Relaxed structures: Fm-3m Pt(100) on Pnma Ni2Si(101)

12 cells of Pt(100) on 3 of Ni2Si(101), with [011] along [10-1]; the film is strained by +2.4% and −0.3% in the plane and −1.7% along its normal. The learned potential PET-MAD placed the film on the substrate, for up to three pairs of terminations. DFT then relaxed up to 6 Å on each side of the interface, with the rest of the substrate held and the rest of the film rigid, and the same atoms of each slab alone.

The interface (Ni72Pt72Si36), relaxed in r2SCAN+rVV10:
180
Lattice="0 8.5488 0 -11.094 0 0 0 0 35.84" pbc="T T F"
Si -10.168 2.954 6.753
Si -6.47 2.954 6.753
Si -2.772 2.954 6.753
Ni -8.319 1.335 7.034
Ni -4.62 1.335 7.034
Ni -0.923 1.335 7.034
Ni -8.316 7.258 7.32
Ni -4.618 7.258 7.32
Ni -0.92 7.258 7.32
Ni -10.169 5.243 7.35
Ni -6.471 5.243 7.35
Ni -2.773 5.243 7.35
Si -10.165 8.526 7.376
Si -6.467 8.526 7.376
Si -2.769 8.526 7.376
Ni -8.32 3.58 7.888
Ni -4.622 3.58 7.888
Ni -0.924 3.58 7.888
Ni -10.17 1.874 8.786
Ni -6.472 1.874 8.786
Ni -2.774 1.874 8.786
Si -8.319 5.613 8.835
Si -4.621 5.613 8.835
Si -0.923 5.613 8.835
Ni -10.168 6.948 9.148
Ni -6.471 6.948 9.148
Ni -2.772 6.948 9.148
Ni -8.321 0.247 9.26
Ni -4.623 0.247 9.26
Ni -0.925 0.247 9.26
Ni -10.168 4.3 9.635
Ni -6.47 4.3 9.635
Ni -2.772 4.3 9.635
Si -8.32 2.557 9.943
Si -4.622 2.557 9.943
Si -0.924 2.557 9.943
Si -10.169 0.142 10.625
Si -6.471 0.142 10.625
Si -2.773 0.142 10.625
Ni -8.321 6.946 10.908
Ni -4.623 6.946 10.908
Ni -0.925 6.946 10.908
Ni -10.171 2.444 11.309
Ni -6.473 2.444 11.309
Ni -2.775 2.444 11.309
Ni -8.32 4.376 11.345
Ni -4.622 4.376 11.345
Ni -0.924 4.376 11.345
Si -10.169 5.721 11.516
Si -6.471 5.721 11.516
Si -2.773 5.721 11.516
Ni -8.32 0.786 11.812
Ni -4.622 0.786 11.812
Ni -0.924 0.786 11.812
Ni -10.17 7.695 12.693
Ni -6.467 7.693 12.696
Ni -2.779 7.694 12.696
Si -8.319 2.772 12.984
Si -4.623 2.769 12.982
Si -0.926 2.772 12.984
Ni -10.17 4.147 13.186
Ni -6.469 4.144 13.187
Ni -2.776 4.144 13.187
Ni -8.32 6.064 13.265
Ni -4.622 6.053 13.271
Ni -0.926 6.064 13.265
Ni -10.17 1.536 13.605
Ni -6.476 1.527 13.617
Ni -2.769 1.527 13.618
Si -8.307 8.321 13.891
Si -4.623 8.327 13.897
Si -0.938 8.32 13.891
Si -10.171 5.946 14.672
Si -6.491 5.913 14.68
Si -2.754 5.913 14.681
Ni -4.623 4.149 14.894
Ni -8.319 4.184 14.871
Ni -0.927 4.185 14.871
Ni -10.169 8.226 15.239
Ni -8.306 1.488 15.342
Ni -0.94 1.486 15.343
Ni -4.623 1.555 15.309
Ni -6.459 8.213 15.324
Ni -2.787 8.213 15.325
Si -10.171 2.914 15.519
Si -6.485 2.899 15.591
Si -2.76 2.898 15.591
Ni -4.623 6.528 15.852
Ni -8.312 6.585 15.95
Ni -0.935 6.586 15.952
Ni -10.171 4.916 16.658
Ni -6.534 4.893 16.702
Ni -2.712 4.893 16.703
Si -4.624 8.54 16.996
Ni -10.17 1.368 17.101
Ni -0.901 3.149 17.101
Ni -8.346 3.151 17.103
Ni -4.622 3.154 17.149
Si -8.294 0.075 17.237
Si -0.952 0.075 17.242
Ni -6.424 1.412 17.265
Ni -2.824 1.411 17.266
Ni -10.169 7.335 17.443
Ni -6.408 7.244 17.619
Ni -2.841 7.245 17.619
Si -4.623 5.312 17.826
Si -8.427 5.248 18.039
Si -0.821 5.244 18.042
Pt -10.174 3.362 18.983
Pt -4.627 1 19.138
Pt -10.176 0.521 19.417
Pt -7.459 0.614 19.414
Pt -1.797 0.612 19.416
Pt -7.315 3.495 19.358
Pt -1.944 3.492 19.353
Pt -4.627 6.787 19.545
Pt -4.63 3.71 19.572
Pt -10.174 6.154 19.571
Pt -7.401 6.403 19.754
Pt -1.853 6.401 19.754
Pt -8.81 2.155 21.311
Pt -0.447 2.155 21.31
Pt -6.023 2.137 21.402
Pt -3.234 2.137 21.401
Pt -8.79 4.867 21.53
Pt -0.466 4.866 21.529
Pt -6.003 4.988 21.544
Pt -3.253 4.987 21.544
Pt -8.805 7.882 21.526
Pt -0.451 7.881 21.526
Pt -6.004 7.964 21.552
Pt -3.251 7.963 21.552
Pt -10.175 0.759 23.389
Pt -7.422 0.766 23.428
Pt -4.628 0.785 23.448
Pt -1.834 0.766 23.428
Pt -10.175 3.523 23.417
Pt -7.397 3.538 23.422
Pt -1.86 3.538 23.422
Pt -4.628 3.573 23.419
Pt -10.175 6.402 23.409
Pt -7.405 6.429 23.426
Pt -1.851 6.428 23.426
Pt -4.628 6.455 23.441
Pt -8.788 2.155 25.339
Pt -6.014 2.155 25.339
Pt -3.241 2.155 25.339
Pt -0.467 2.155 25.339
Pt -8.788 5.004 25.339
Pt -6.014 5.004 25.339
Pt -3.241 5.004 25.339
Pt -0.467 5.004 25.339
Pt -8.788 7.854 25.339
Pt -6.014 7.854 25.339
Pt -3.241 7.854 25.339
Pt -0.467 7.854 25.339
Pt -10.173 0.73 27.266
Pt -7.4 0.73 27.266
Pt -4.626 0.73 27.266
Pt -1.853 0.73 27.266
Pt -10.173 3.579 27.266
Pt -7.4 3.579 27.266
Pt -4.626 3.579 27.266
Pt -1.853 3.579 27.266
Pt -10.173 6.429 27.266
Pt -7.4 6.429 27.266
Pt -4.626 6.429 27.266
Pt -1.853 6.429 27.266
Pt -8.785 2.157 29.146
Pt -6.012 2.157 29.146
Pt -3.238 2.157 29.146
Pt -0.465 2.157 29.146
Pt -8.785 5.006 29.146
Pt -6.012 5.006 29.146
Pt -3.238 5.006 29.146
Pt -0.465 5.006 29.146
Pt -8.785 7.856 29.146
Pt -6.012 7.856 29.146
Pt -3.238 7.856 29.146
Pt -0.465 7.856 29.146

The strained slab of Fm-3m Pt(100) alone (Pt72), relaxed in r2SCAN+rVV10:
72
Lattice="0 8.5488 0 -11.094 0 0 0 0 23.04" pbc="T T F"
Pt -10.176 0.754 6.758
Pt -7.403 0.755 6.758
Pt -4.629 0.755 6.758
Pt -1.856 0.754 6.758
Pt -10.176 3.604 6.758
Pt -7.403 3.604 6.758
Pt -4.629 3.604 6.758
Pt -1.856 3.604 6.758
Pt -10.176 6.454 6.758
Pt -7.403 6.454 6.758
Pt -4.629 6.454 6.758
Pt -1.856 6.455 6.758
Pt -8.79 2.18 8.646
Pt -6.016 2.18 8.646
Pt -3.243 2.18 8.645
Pt -0.469 2.18 8.646
Pt -8.79 5.029 8.646
Pt -6.016 5.029 8.646
Pt -3.242 5.03 8.645
Pt -0.469 5.029 8.645
Pt -8.789 7.879 8.646
Pt -6.016 7.879 8.645
Pt -3.243 7.879 8.646
Pt -0.469 7.879 8.646
Pt -10.177 0.754 10.562
Pt -7.403 0.754 10.562
Pt -4.63 0.754 10.562
Pt -1.856 0.754 10.562
Pt -10.177 3.604 10.562
Pt -7.403 3.604 10.562
Pt -4.63 3.604 10.562
Pt -1.857 3.604 10.562
Pt -10.177 6.453 10.562
Pt -7.403 6.454 10.562
Pt -4.63 6.454 10.562
Pt -1.857 6.454 10.562
Pt -8.79 2.179 12.482
Pt -6.017 2.179 12.482
Pt -3.244 2.179 12.482
Pt -0.47 2.179 12.482
Pt -8.79 5.028 12.482
Pt -6.017 5.028 12.482
Pt -3.244 5.028 12.482
Pt -0.47 5.028 12.482
Pt -8.79 7.878 12.482
Pt -6.017 7.878 12.482
Pt -3.244 7.878 12.482
Pt -0.47 7.878 12.482
Pt -10.176 0.754 14.41
Pt -7.402 0.754 14.41
Pt -4.629 0.754 14.41
Pt -1.855 0.754 14.41
Pt -10.176 3.604 14.41
Pt -7.402 3.604 14.41
Pt -4.629 3.604 14.41
Pt -1.855 3.604 14.41
Pt -10.176 6.453 14.41
Pt -7.402 6.453 14.41
Pt -4.629 6.453 14.41
Pt -1.855 6.453 14.41
Pt -8.788 2.181 16.289
Pt -6.014 2.181 16.289
Pt -3.241 2.181 16.289
Pt -0.467 2.181 16.289
Pt -8.788 5.031 16.289
Pt -6.014 5.031 16.289
Pt -3.241 5.031 16.289
Pt -0.467 5.031 16.289
Pt -8.788 7.88 16.289
Pt -6.014 7.88 16.289
Pt -3.241 7.88 16.289
Pt -0.467 7.88 16.289

The interface (Ni72Pt72Si36), relaxed in r2SCAN+rVV10:
180
Lattice="0 8.5488 0 -11.094 0 0 0 0 35.84" pbc="T T F"
Ni -10.168 1.71 6.887
Ni -6.47 1.71 6.887
Ni -2.772 1.71 6.887
Si -8.32 5.544 7.101
Si -4.622 5.544 7.101
Si -0.924 5.544 7.101
Ni -8.318 0.118 7.21
Ni -4.62 0.118 7.21
Ni -0.922 0.118 7.21
Ni -10.169 6.783 7.267
Ni -6.471 6.783 7.267
Ni -2.773 6.783 7.267
Ni -10.169 4.254 7.512
Ni -6.471 4.254 7.512
Ni -2.773 4.254 7.512
Si -8.318 2.715 7.598
Si -4.62 2.715 7.598
Si -0.922 2.715 7.598
Si -10.168 0.128 8.533
Si -6.47 0.128 8.533
Si -2.772 0.128 8.533
Ni -8.32 6.991 8.992
Ni -4.622 6.991 8.992
Ni -0.924 6.991 8.992
Ni -10.169 2.457 9.24
Ni -6.471 2.457 9.24
Ni -2.773 2.457 9.24
Ni -8.32 4.326 9.29
Ni -4.622 4.326 9.29
Ni -0.924 4.326 9.29
Si -10.168 5.678 9.437
Si -6.47 5.678 9.437
Si -2.772 5.678 9.437
Ni -8.32 0.793 9.78
Ni -4.622 0.793 9.78
Ni -0.924 0.793 9.78
Ni -10.17 7.662 10.642
Ni -6.472 7.662 10.642
Ni -2.774 7.662 10.642
Si -8.32 2.738 10.943
Si -4.622 2.738 10.943
Si -0.924 2.738 10.943
Ni -10.169 4.089 11.132
Ni -6.471 4.089 11.132
Ni -2.773 4.089 11.132
Ni -8.322 5.996 11.216
Ni -4.624 5.996 11.216
Ni -0.926 5.996 11.216
Ni -10.17 1.487 11.552
Ni -6.472 1.487 11.552
Ni -2.774 1.487 11.552
Si -8.32 8.341 11.819
Si -4.622 8.341 11.819
Si -0.924 8.341 11.819
Si -10.17 5.89 12.564
Si -6.472 5.889 12.564
Si -2.774 5.878 12.573
Ni -8.32 4.099 12.871
Ni -4.631 4.09 12.887
Ni -0.916 4.09 12.887
Ni -10.169 8.198 13.227
Ni -6.472 8.198 13.228
Ni -2.774 8.195 13.198
Ni -8.32 1.494 13.313
Ni -4.625 1.522 13.336
Ni -0.922 1.52 13.337
Si -2.773 2.833 13.52
Si -10.162 2.808 13.562
Si -6.479 2.809 13.562
Ni -8.321 6.539 13.744
Ni -4.624 6.536 13.736
Ni -0.924 6.536 13.736
Ni -10.174 4.825 14.561
Ni -6.467 4.826 14.562
Ni -2.774 4.811 14.576
Si -8.32 8.477 15
Si -4.624 8.488 15.011
Si -0.923 8.486 15.014
Ni -2.774 1.26 15.234
Ni -8.32 3.096 15.174
Ni -10.181 1.268 15.309
Ni -6.46 1.268 15.308
Ni -4.644 3.151 15.298
Ni -0.903 3.151 15.297
Ni -2.775 7.19 15.404
Ni -10.223 7.184 15.469
Ni -6.416 7.185 15.471
Si -8.321 5.373 15.731
Si -4.659 5.464 15.785
Si -0.887 5.462 15.784
Si -2.775 2.957 16.755
Ni -8.321 1.326 16.967
Ni -2.772 5.42 16.981
Ni -4.623 1.277 17.054
Ni -0.926 1.277 17.053
Si -10.248 2.844 17.077
Si -6.392 2.846 17.073
Ni -10.155 5.362 17.139
Ni -6.487 5.363 17.139
Ni -8.32 7.153 17.052
Si -2.774 8.517 17.209
Ni -8.321 3.851 17.445
Ni -4.573 7.145 17.363
Ni -0.972 7.151 17.351
Si -10.109 8.445 17.416
Si -6.532 8.444 17.415
Ni -4.525 4.027 17.697
Ni -1.023 4.024 17.696
Pt -2.777 2.491 19.088
Pt -8.325 5.601 19.198
Pt -8.325 8.423 19.244
Pt -11.018 2.53 19.354
Pt -5.631 2.531 19.352
Pt -2.779 5.439 19.402
Pt -5.546 5.566 19.444
Pt -0.011 5.568 19.442
Pt -2.779 8.243 19.443
Pt -8.325 2.572 19.483
Pt -5.527 8.355 19.464
Pt -0.03 8.355 19.462
Pt -4.147 3.996 21.304
Pt -1.41 3.996 21.302
Pt -9.719 4.089 21.292
Pt -6.932 4.088 21.293
Pt -9.682 6.917 21.337
Pt -6.97 6.917 21.337
Pt -9.72 1.189 21.404
Pt -6.93 1.189 21.404
Pt -4.135 1.239 21.365
Pt -1.422 1.238 21.364
Pt -4.166 6.875 21.41
Pt -1.391 6.875 21.409
Pt -5.556 2.645 23.288
Pt -2.778 2.632 23.308
Pt 0 2.646 23.287
Pt -8.325 2.66 23.265
Pt -2.778 5.449 23.298
Pt -11.092 5.46 23.283
Pt -8.325 5.471 23.266
Pt -5.559 5.46 23.284
Pt -8.325 8.324 23.308
Pt -5.553 8.323 23.303
Pt -2.778 8.322 23.303
Pt -0.003 8.323 23.302
Pt -9.711 1.201 25.206
Pt -6.938 1.201 25.206
Pt -4.164 1.201 25.206
Pt -1.391 1.201 25.206
Pt -9.711 4.051 25.206
Pt -6.938 4.051 25.206
Pt -4.164 4.051 25.206
Pt -1.391 4.051 25.206
Pt -9.711 6.9 25.206
Pt -6.938 6.9 25.206
Pt -4.164 6.9 25.206
Pt -1.391 6.9 25.206
Pt -8.323 2.626 27.134
Pt -5.55 2.626 27.134
Pt -2.776 2.626 27.134
Pt -0.003 2.626 27.134
Pt -8.323 5.476 27.134
Pt -5.55 5.476 27.134
Pt -2.776 5.476 27.134
Pt -0.003 5.476 27.134
Pt -8.323 8.325 27.134
Pt -5.55 8.325 27.134
Pt -2.776 8.325 27.134
Pt -0.003 8.325 27.134
Pt -9.708 1.203 29.013
Pt -6.935 1.203 29.013
Pt -4.161 1.203 29.013
Pt -1.388 1.203 29.013
Pt -9.708 4.053 29.013
Pt -6.935 4.053 29.013
Pt -4.161 4.053 29.013
Pt -1.388 4.053 29.013
Pt -9.708 6.902 29.013
Pt -6.935 6.902 29.013
Pt -4.161 6.902 29.013
Pt -1.388 6.902 29.013

The interface (Ni72Pt72Si36), relaxed in r2SCAN+rVV10:
180
Lattice="0 8.5488 0 -11.094 0 0 0 0 35.84" pbc="T T F"
Ni -8.321 3.513 6.598
Ni -4.623 3.513 6.598
Ni -0.925 3.513 6.598
Ni -10.167 1.841 7.269
Ni -6.47 1.841 7.269
Ni -2.772 1.841 7.269
Si -8.32 5.562 7.558
Si -4.622 5.562 7.558
Si -0.924 5.562 7.558
Ni -8.319 0.141 7.667
Ni -4.621 0.141 7.667
Ni -0.923 0.141 7.667
Ni -10.169 6.814 7.772
Ni -6.471 6.814 7.772
Ni -2.773 6.814 7.772
Ni -10.169 4.253 8.034
Ni -6.471 4.253 8.034
Ni -2.773 4.253 8.034
Si -8.318 2.387 8.435
Si -4.62 2.387 8.435
Si -0.922 2.387 8.435
Si -10.168 0.18 8.99
Si -6.47 0.18 8.99
Si -2.772 0.18 8.99
Ni -8.321 6.994 9.465
Ni -4.623 6.994 9.465
Ni -0.925 6.994 9.465
Ni -10.169 2.462 9.811
Ni -6.471 2.462 9.811
Ni -2.773 2.462 9.811
Ni -8.32 4.328 9.788
Ni -4.622 4.328 9.788
Ni -0.924 4.328 9.788
Si -10.168 5.694 9.948
Si -6.47 5.694 9.948
Si -2.772 5.694 9.948
Ni -8.319 0.793 10.297
Ni -4.622 0.793 10.297
Ni -0.923 0.793 10.297
Ni -10.17 7.696 11.128
Ni -6.472 7.696 11.128
Ni -2.774 7.696 11.128
Si -8.32 2.76 11.487
Si -4.622 2.76 11.487
Si -0.924 2.76 11.487
Ni -10.169 4.123 11.651
Ni -6.471 4.123 11.651
Ni -2.773 4.123 11.651
Ni -8.322 6.021 11.727
Ni -4.624 6.021 11.727
Ni -0.926 6.021 11.727
Ni -10.169 1.52 12.075
Ni -6.471 1.52 12.075
Ni -2.773 1.52 12.075
Si -8.32 8.341 12.352
Si -4.622 8.341 12.352
Si -0.924 8.341 12.352
Si -10.171 5.918 13.101
Si -6.476 5.914 13.094
Si -2.771 5.914 13.094
Ni -8.325 4.149 13.404
Ni -0.921 4.149 13.404
Ni -4.623 4.157 13.393
Ni -10.17 8.223 13.733
Ni -6.467 8.221 13.737
Ni -2.779 8.221 13.737
Ni -4.623 1.578 13.827
Ni -8.324 1.546 13.851
Ni -0.922 1.545 13.851
Si -10.17 2.869 14.017
Si -6.479 2.89 14.013
Si -2.768 2.89 14.013
Ni -8.318 6.569 14.27
Ni -4.624 6.562 14.257
Ni -0.93 6.569 14.271
Ni -10.171 4.827 15.121
Ni -6.465 4.856 15.128
Ni -2.783 4.856 15.129
Si -4.624 8.522 15.441
Si -8.337 8.515 15.562
Si -0.912 8.515 15.564
Ni -10.172 1.313 15.737
Ni -6.524 1.338 15.725
Ni -2.724 1.338 15.726
Ni -4.624 3.261 15.738
Ni -8.305 3.232 15.768
Ni -0.944 3.232 15.769
Ni -10.171 7.171 15.954
Ni -6.498 7.215 16
Ni -2.751 7.215 16
Si -8.28 5.507 16.325
Si -4.625 5.529 16.306
Si -0.968 5.506 16.325
Si -10.171 3.091 17.226
Ni -4.625 1.443 17.263
Si -6.465 3.016 17.358
Si -2.787 3.016 17.357
Ni -8.407 1.5 17.54
Ni -0.843 1.504 17.546
Ni -10.171 5.324 17.557
Ni -4.625 7.363 17.587
Ni -6.416 5.314 17.714
Ni -2.835 5.314 17.713
Ni -8.292 7.281 17.741
Ni -0.959 7.28 17.742
Si -6.415 0.109 17.846
Si -2.836 0.109 17.844
Si -10.173 8.459 17.779
Pt -4.628 3.532 18.968
Pt -7.419 3.492 19.441
Pt -1.839 3.493 19.442
Pt -10.177 3.622 19.471
Pt -4.629 0.549 19.613
Pt -10.177 6.588 19.611
Pt -4.631 6.196 19.731
Pt -7.453 0.631 19.794
Pt -1.808 0.633 19.795
Pt -10.178 0.905 19.788
Pt -7.371 6.321 19.833
Pt -1.889 6.323 19.833
Pt -5.976 2.118 21.543
Pt -3.286 2.119 21.544
Pt -8.752 2.22 21.642
Pt -0.509 2.221 21.643
Pt -6.015 4.809 21.606
Pt -3.247 4.81 21.605
Pt -8.817 4.936 21.601
Pt -0.445 4.936 21.601
Pt -8.804 7.793 21.72
Pt -5.996 7.785 21.693
Pt -3.266 7.785 21.693
Pt -0.458 7.793 21.721
Pt -10.178 0.724 23.566
Pt -7.401 0.697 23.57
Pt -4.631 0.69 23.567
Pt -1.861 0.697 23.57
Pt -7.393 3.527 23.587
Pt -4.631 3.498 23.564
Pt -1.87 3.527 23.588
Pt -10.178 3.552 23.579
Pt -4.631 6.329 23.561
Pt -10.178 6.369 23.605
Pt -7.393 6.352 23.583
Pt -1.87 6.352 23.583
Pt -8.791 2.104 25.493
Pt -6.018 2.104 25.493
Pt -3.244 2.104 25.493
Pt -0.471 2.104 25.493
Pt -8.791 4.954 25.493
Pt -6.018 4.954 25.493
Pt -3.244 4.954 25.493
Pt -0.471 4.954 25.493
Pt -8.791 7.803 25.493
Pt -6.018 7.803 25.493
Pt -3.244 7.803 25.493
Pt -0.471 7.803 25.493
Pt -10.177 0.679 27.421
Pt -7.403 0.679 27.421
Pt -4.63 0.679 27.421
Pt -1.856 0.679 27.421
Pt -10.177 3.529 27.421
Pt -7.403 3.529 27.421
Pt -4.63 3.529 27.421
Pt -1.856 3.529 27.421
Pt -10.177 6.378 27.421
Pt -7.403 6.378 27.421
Pt -4.63 6.378 27.421
Pt -1.856 6.378 27.421
Pt -8.788 2.106 29.3
Pt -6.015 2.106 29.3
Pt -3.241 2.106 29.3
Pt -0.468 2.106 29.3
Pt -8.788 4.956 29.3
Pt -6.015 4.956 29.3
Pt -3.241 4.956 29.3
Pt -0.468 4.956 29.3
Pt -8.788 7.805 29.3
Pt -6.015 7.805 29.3
Pt -3.241 7.805 29.3
Pt -0.468 7.805 29.3
